Relaxed structures: C2/m Sr2Ru3O10(10-1) on P63/mmc NiAs(10-11)

2 cells of Sr2Ru3O10(10-1) on 6 of NiAs(10-11), with [010] along [1-210]; the film is strained by +3.5% and −2.5% in the plane and −0.1% along its normal. The learned potential PET-MAD placed the film on the substrate, for up to three pairs of terminations. DFT then relaxed up to 6 Å on each side of the interface, with the rest of the substrate held and the rest of the film rigid, and the same atoms of each slab alone.

The interface (As60Ni60O80Ru24Sr16), relaxed in r2SCAN+rVV10:
240
Lattice="-10.7804 0 0 0 -11.7773 0 0 0 38.4" pbc="T T F"
Ni -8.983 -7.946 6.804
Ni -5.389 -7.946 6.804
Ni -1.796 -7.946 6.804
Ni -7.186 -2.057 6.804
Ni -3.593 -2.057 6.804
Ni 0.001 -2.057 6.804
As -10.778 -11.676 7.23
As -7.185 -11.676 7.23
As -3.592 -11.676 7.23
As -8.982 -5.787 7.23
As -5.388 -5.787 7.23
As -1.795 -5.787 7.23
Ni -8.982 -10.278 7.749
Ni -5.388 -10.278 7.749
Ni -1.795 -10.278 7.749
Ni -10.778 -4.389 7.749
Ni -7.185 -4.389 7.749
Ni -3.592 -4.389 7.749
As -7.188 -8.752 7.84
As -3.594 -8.752 7.84
As -0.001 -8.752 7.84
As -8.984 -2.863 7.84
As -5.391 -2.863 7.84
As -1.797 -2.863 7.84
Ni -7.191 -6.554 8.907
Ni -3.598 -6.554 8.907
Ni -0.004 -6.554 8.907
Ni -8.988 -0.666 8.907
Ni -5.395 -0.666 8.907
Ni -1.801 -0.666 8.907
As -8.982 -10.348 10.084
As -5.389 -10.348 10.084
As -1.795 -10.348 10.084
As -10.779 -4.459 10.084
As -7.185 -4.459 10.084
As -3.592 -4.459 10.084
Ni -10.778 -8.693 10.241
Ni -7.184 -8.693 10.241
Ni -3.591 -8.693 10.241
Ni -8.981 -2.805 10.241
Ni -5.388 -2.805 10.241
Ni -1.794 -2.805 10.241
As -8.984 -7.078 10.438
As -5.39 -7.078 10.438
As -1.797 -7.078 10.438
As -7.187 -1.189 10.438
As -3.594 -1.189 10.438
As 0 -1.189 10.438
Ni -7.187 -10.823 11.558
Ni -3.594 -10.823 11.558
Ni 0 -10.823 11.558
Ni -8.984 -4.934 11.558
Ni -5.39 -4.934 11.558
Ni -1.797 -4.934 11.558
As -7.187 -8.665 12.658
As -3.594 -8.665 12.658
As 0 -8.665 12.658
As -8.984 -2.776 12.658
As -5.39 -2.776 12.658
As -1.797 -2.776 12.658
Ni -8.984 -7.056 12.879
Ni -5.39 -7.056 12.879
Ni -1.797 -7.056 12.879
Ni -7.187 -1.167 12.879
Ni -3.594 -1.167 12.879
Ni 0 -1.167 12.879
As -8.984 -11.335 13.099
As -5.39 -11.335 13.099
As -1.797 -11.335 13.099
As -7.187 -5.447 13.099
As -3.594 -5.447 13.099
As 0 -5.447 13.099
Ni -8.934 -9.17 14.165
Ni -5.401 -9.168 14.208
Ni -1.838 -9.174 14.176
Ni -7.186 -3.292 14.21
Ni -3.578 -3.282 14.215
Ni -0.02 -3.292 14.189
As -5.413 -7.083 15.348
As -8.992 -7.007 15.303
As -1.809 -7.002 15.315
As -0.046 -1.162 15.301
As -7.196 -1.112 15.264
As -3.548 -1.093 15.275
Ni -9.077 -11.287 15.491
Ni -5.39 -11.285 15.478
Ni -7.156 -5.455 15.508
Ni -3.625 -5.455 15.497
Ni -1.738 -11.269 15.573
As -10.772 -9.601 15.602
Ni -0.023 -5.366 15.569
As -7.226 -9.778 15.829
As -3.593 -9.729 15.826
As -5.379 -3.861 15.772
As -8.954 -3.911 15.868
As -1.854 -3.867 15.888
Ni -9.019 -1.663 16.817
Ni -5.306 -1.63 16.772
Ni -7.313 -7.571 16.937
Ni -10.7 -7.446 16.898
Ni -1.853 -1.62 16.948
Ni -3.666 -7.474 17.024
As -5.292 -11.214 17.827
Ni -10.77 -9.787 17.849
As -9.07 -11.313 17.865
As -7.169 -5.444 17.892
As -3.652 -5.344 17.894
As -1.736 -11.292 18.012
As -10.741 -5.238 17.988
Ni -5.432 -3.816 18.105
As -7.115 -2.106 18.083
Ni -7.254 -9.861 18.19
Ni -3.454 -9.682 18.16
As -1.696 -8.11 18.184
As -10.772 -2.377 18.203
Ni -8.743 -3.788 18.303
Ni -2.001 -3.772 18.298
As -5.551 -8.211 18.363
As -9.062 -8.168 18.477
As -3.702 -1.989 18.462
O -6.834 -1.29 19.587
O -10.687 -1.728 19.821
O -1.417 -7.752 19.861
O -3.429 -9.619 20.039
O -5.44 -3.841 20.041
O -7.588 -10.021 20.091
O -5.855 -7.877 20.052
O -2.495 -3.715 20.235
O -8.181 -3.621 20.275
O -10.736 -4.253 20.762
Ru -4.106 -2.644 20.946
Ru -7.673 -8.413 21.109
Ru -6.607 -2.596 21.072
Sr -5.346 -10.843 21.183
Ru -2.752 -8.397 21.248
Sr -9.55 -11.331 21.326
Ru -1.137 -2.829 21.341
O -8.039 -6.656 21.435
Sr -5.526 -5.849 21.399
Ru -9.572 -2.861 21.405
Sr -10.554 -6.825 21.484
O -3.19 -6.717 21.597
O -2.622 -1.604 21.598
O -8.113 -1.562 21.828
O -5.306 -1.419 21.853
O -9.209 -8.996 22.178
O -1.318 -8.896 22.248
O -10.746 -1.572 22.199
O -3.936 -9.205 22.413
O -6.518 -8.924 22.411
O -4.053 -3.766 22.636
O -6.662 -3.775 22.655
O -9.171 -3.715 23.009
O -1.515 -3.683 22.972
O -8.06 -11.158 23.517
O -2.636 -11.219 23.644
O -10.709 -10.815 23.555
O -10.758 -5.71 23.586
O -5.374 -10.931 23.681
O -5.374 -5.776 23.76
Ru -1.44 -9.791 24.136
Ru -9.231 -9.714 24.119
Sr -7.999 -5.926 24.149
Sr -2.731 -5.94 24.109
Ru -5.345 -3.911 24.065
Ru -6.842 -9.77 24.177
Ru -3.884 -9.802 24.187
Ru -10.751 -3.955 24.204
Sr -2.713 -1.863 24.231
Sr -7.962 -1.904 24.336
O -10.733 -8.612 24.597
O -10.724 -2.161 24.627
O -5.348 -2.155 24.645
O -5.335 -8.66 24.729
O -2.635 -8.396 24.662
O -8.019 -8.348 24.715
O -9.403 -4.29 25.443
O -6.674 -4.278 25.447
O -4.013 -4.29 25.443
O -1.284 -4.278 25.447
O -9.366 -10.5 25.953
O -6.708 -10.512 25.952
O -3.976 -10.5 25.953
O -1.317 -10.512 25.952
O -10.718 -6.444 26.622
O -5.328 -6.444 26.622
O -8.047 -6.188 26.7
O -2.657 -6.188 26.7
O -8.004 -0.921 26.672
O -2.614 -0.921 26.672
Sr -10.712 -1.266 27.13
Sr -5.322 -1.266 27.13
Ru -8.031 -10.933 27.23
Ru -2.64 -10.933 27.23
Ru -6.572 -5.083 27.219
Ru -1.182 -5.083 27.219
Ru -9.53 -5.038 27.179
Ru -4.14 -5.038 27.179
Sr -10.759 -8.829 27.259
Sr -5.369 -8.829 27.259
O -8.047 -3.961 27.75
O -2.657 -3.961 27.75
O -10.755 -3.668 27.786
O -5.365 -3.668 27.786
O -8.078 -9.159 27.88
O -2.688 -9.159 27.88
O -6.518 -11.224 28.487
O -1.128 -11.224 28.487
O -9.279 -11.403 28.619
O -3.889 -11.403 28.619
O -6.57 -5.872 28.983
O -1.18 -5.872 28.983
O -9.4 -5.725 29.025
O -4.01 -5.725 29.025
O -7.78 -1.683 29.286
O -2.389 -1.683 29.286
O -10.636 -1.639 29.792
O -5.246 -1.639 29.792
O -5.48 -8.081 30.006
O -0.09 -8.081 30.006
Ru -6.734 -0.388 30.123
Ru -1.344 -0.388 30.123
Sr -8.024 -8.501 30.193
Sr -2.634 -8.501 30.193
Sr -7.885 -4.034 30.237
Sr -2.494 -4.034 30.237
Ru -10.583 -6.313 30.299
Ru -5.193 -6.313 30.299
Ru -9.158 -0.535 30.298
Ru -3.767 -0.535 30.298
O -7.885 -10.881 30.898
O -2.495 -10.881 30.898
O -10.608 -11.384 31.032
O -5.218 -11.384 31.032
O -9.036 -6.547 31.262
O -3.646 -6.547 31.262
O -6.02 -5.287 31.437
O -0.63 -5.287 31.437
O -8.513 -1.57 31.613
O -3.123 -1.57 31.613
